Relaxed structures: P42/mnm RuO2(110) on P4/mmm NbRu(101)

3 cells of RuO2(110) on 4 of NbRu(101), with [1-10] along [010]; the film is strained by −2.3% and −3.8% in the plane and +1.2% along its normal. The learned potential PET-MAD placed the film on the substrate, for up to three pairs of terminations. DFT then relaxed up to 6 Å on each side of the interface, with the rest of the substrate held and the rest of the film rigid, and the same atoms of each slab alone.

The interface (24 Nb, 48 O and 48 Ru atoms), relaxed in r2SCAN+rVV10:
120
Lattice="6.0773 0 0 0 9.118 0 0 0 38.4" pbc="T T F"
Nb 0.001 3.106 6.814
Nb 3.039 3.106 6.814
Nb 0.001 7.665 6.814
Nb 3.039 7.665 6.814
Ru 1.526 0.832 7.046
Ru 4.564 0.832 7.046
Ru 1.526 5.391 7.046
Ru 4.564 5.391 7.046
Ru 1.518 3.11 9.03
Ru 4.557 3.11 9.03
Ru 1.518 7.669 9.03
Ru 4.557 7.669 9.03
Nb 0.002 0.823 9.117
Nb 3.041 0.823 9.117
Nb 0.002 5.382 9.117
Nb 3.041 5.382 9.117
Ru 1.519 0.763 11.362
Ru 4.558 0.763 11.362
Nb 0 3.042 11.362
Nb 3.039 3.042 11.362
Ru 1.519 5.322 11.362
Ru 4.558 5.322 11.362
Nb 0 7.601 11.362
Nb 3.039 7.601 11.362
Ru 1.519 7.622 13.392
Ru 4.557 7.631 13.394
Nb 0.002 0.675 13.663
Nb 3.035 0.675 13.663
Ru 1.519 2.862 13.674
Ru 4.557 2.85 13.691
Nb 3.039 5.171 13.735
Nb 6.075 5.171 13.736
Nb 3.042 7.111 15.643
Nb 6.072 7.111 15.643
Ru 4.557 0.438 15.806
Ru 1.518 0.46 15.775
Nb 3.052 2.702 16.044
Nb 6.062 2.702 16.044
Ru 1.518 4.802 16.101
Ru 4.557 4.815 16.135
Ru 1.518 7.43 17.579
Ru 4.557 7.351 17.663
Ru 1.518 2.526 17.968
Ru 4.557 2.539 18.088
Nb 3.082 0.27 18.309
Nb 6.032 0.27 18.31
Nb 3.088 5.103 18.55
Nb 6.026 5.103 18.55
O 1.518 6.406 19.284
O 1.518 0.979 19.481
O 1.518 3.912 19.459
O 3.324 8.431 20.232
O 5.79 8.432 20.233
Ru 4.557 6.862 20.339
Ru 4.557 0.892 20.445
Ru 4.557 3.801 20.568
O 3.369 5.344 20.635
O 5.745 5.345 20.635
O 3.339 2.34 20.816
O 5.775 2.34 20.817
Ru 1.518 8.312 20.914
Ru 1.518 2.343 21.053
Ru 1.518 5.35 21.062
O 1.518 0.74 22.12
O 1.52 3.853 22.245
O 1.519 6.906 22.16
O 4.553 6.922 22.629
O 4.557 0.764 22.7
O 4.553 3.859 22.712
Ru 4.556 5.39 23.949
Ru 4.556 8.386 23.936
Ru 4.556 2.317 23.974
Ru 1.518 0.787 24.076
O 0.338 2.316 24.054
O 2.697 2.317 24.058
Ru 1.518 3.841 24.12
O 0.333 5.36 24.061
O 2.702 5.36 24.064
Ru 1.518 6.891 24.11
O 0.322 8.404 24.054
O 2.713 8.403 24.059
O 4.556 0.804 25.299
O 4.556 3.843 25.299
O 4.556 6.883 25.299
O 1.513 0.805 25.975
O 1.513 3.844 25.975
O 1.513 6.884 25.975
Ru 1.513 2.324 27.216
O 3.38 2.325 27.238
O 5.722 2.326 27.243
Ru 1.513 5.363 27.216
O 3.38 5.365 27.238
O 5.722 5.365 27.243
Ru 1.513 8.402 27.216
O 3.38 8.404 27.238
O 5.722 8.405 27.243
Ru 4.551 0.805 27.266
Ru 4.551 3.845 27.266
Ru 4.551 6.884 27.266
O 1.515 0.804 28.451
O 1.515 3.843 28.451
O 1.515 6.882 28.451
O 4.552 0.803 29.216
O 4.552 3.843 29.216
O 4.552 6.882 29.216
Ru 1.511 0.802 30.331
Ru 1.511 3.841 30.331
Ru 1.511 6.881 30.331
O 0.344 2.321 30.48
O 2.678 2.323 30.482
Ru 4.549 2.324 30.529
O 0.344 5.361 30.48
O 2.678 5.363 30.482
Ru 4.549 5.363 30.529
O 0.344 8.4 30.48
O 2.678 8.402 30.482
Ru 4.549 8.402 30.529
O 4.547 0.804 31.672
O 4.547 3.843 31.672
O 4.547 6.883 31.672

The strained slab of P42/mnm RuO2(110) alone (48 O and 24 Ru atoms), relaxed in r2SCAN+rVV10:
72
Lattice="6.0773 0 0 0 9.118 0 0 0 25.6" pbc="T T F"
O 1.501 0.865 6.75
O 1.501 3.904 6.751
O 1.501 6.944 6.753
Ru 1.514 2.384 7.873
Ru 1.514 5.423 7.873
Ru 1.514 8.464 7.873
O 3.391 2.384 7.96
O 5.715 2.384 7.98
O 3.391 5.424 7.96
O 5.715 5.424 7.98
O 3.391 8.463 7.96
O 5.715 8.463 7.98
Ru 4.553 0.865 8.13
Ru 4.553 3.904 8.13
Ru 4.553 6.943 8.13
O 1.516 0.865 9.217
O 1.516 3.905 9.217
O 1.516 6.943 9.217
O 4.543 0.865 9.992
O 4.543 3.904 9.992
O 4.543 6.944 9.992
Ru 1.507 0.865 11.154
O 0.331 2.385 11.176
O 2.683 2.385 11.184
Ru 4.545 2.385 11.236
Ru 1.507 3.905 11.154
O 0.331 5.424 11.176
O 2.683 5.424 11.184
Ru 4.545 5.424 11.236
Ru 1.507 6.944 11.154
O 0.331 8.463 11.176
O 2.683 8.463 11.184
Ru 4.545 8.463 11.236
O 4.547 0.865 12.463
O 4.547 3.904 12.463
O 4.547 6.944 12.463
O 1.504 0.866 13.139
O 1.504 3.905 13.139
O 1.504 6.945 13.139
Ru 4.542 0.866 14.43
Ru 1.504 2.385 14.38
O 3.371 2.386 14.403
O 5.713 2.387 14.407
Ru 4.542 3.906 14.43
Ru 1.504 5.424 14.38
O 3.371 5.426 14.403
O 5.713 5.426 14.407
Ru 4.542 6.945 14.43
Ru 1.504 8.463 14.38
O 3.371 8.465 14.403
O 5.713 8.466 14.407
O 1.506 0.865 15.615
O 1.506 3.904 15.615
O 1.506 6.943 15.615
O 4.543 0.864 16.38
O 4.543 3.904 16.38
O 4.543 6.943 16.38
Ru 1.502 0.863 17.495
Ru 1.502 3.902 17.495
Ru 1.502 6.942 17.495
O 0.335 2.382 17.644
O 2.669 2.384 17.646
O 0.335 5.422 17.644
O 2.669 5.424 17.646
O 0.335 8.461 17.644
O 2.669 8.463 17.646
Ru 4.54 2.385 17.693
Ru 4.54 5.424 17.693
Ru 4.54 8.463 17.693
O 4.538 0.865 18.836
O 4.538 3.904 18.836
O 4.538 6.944 18.836
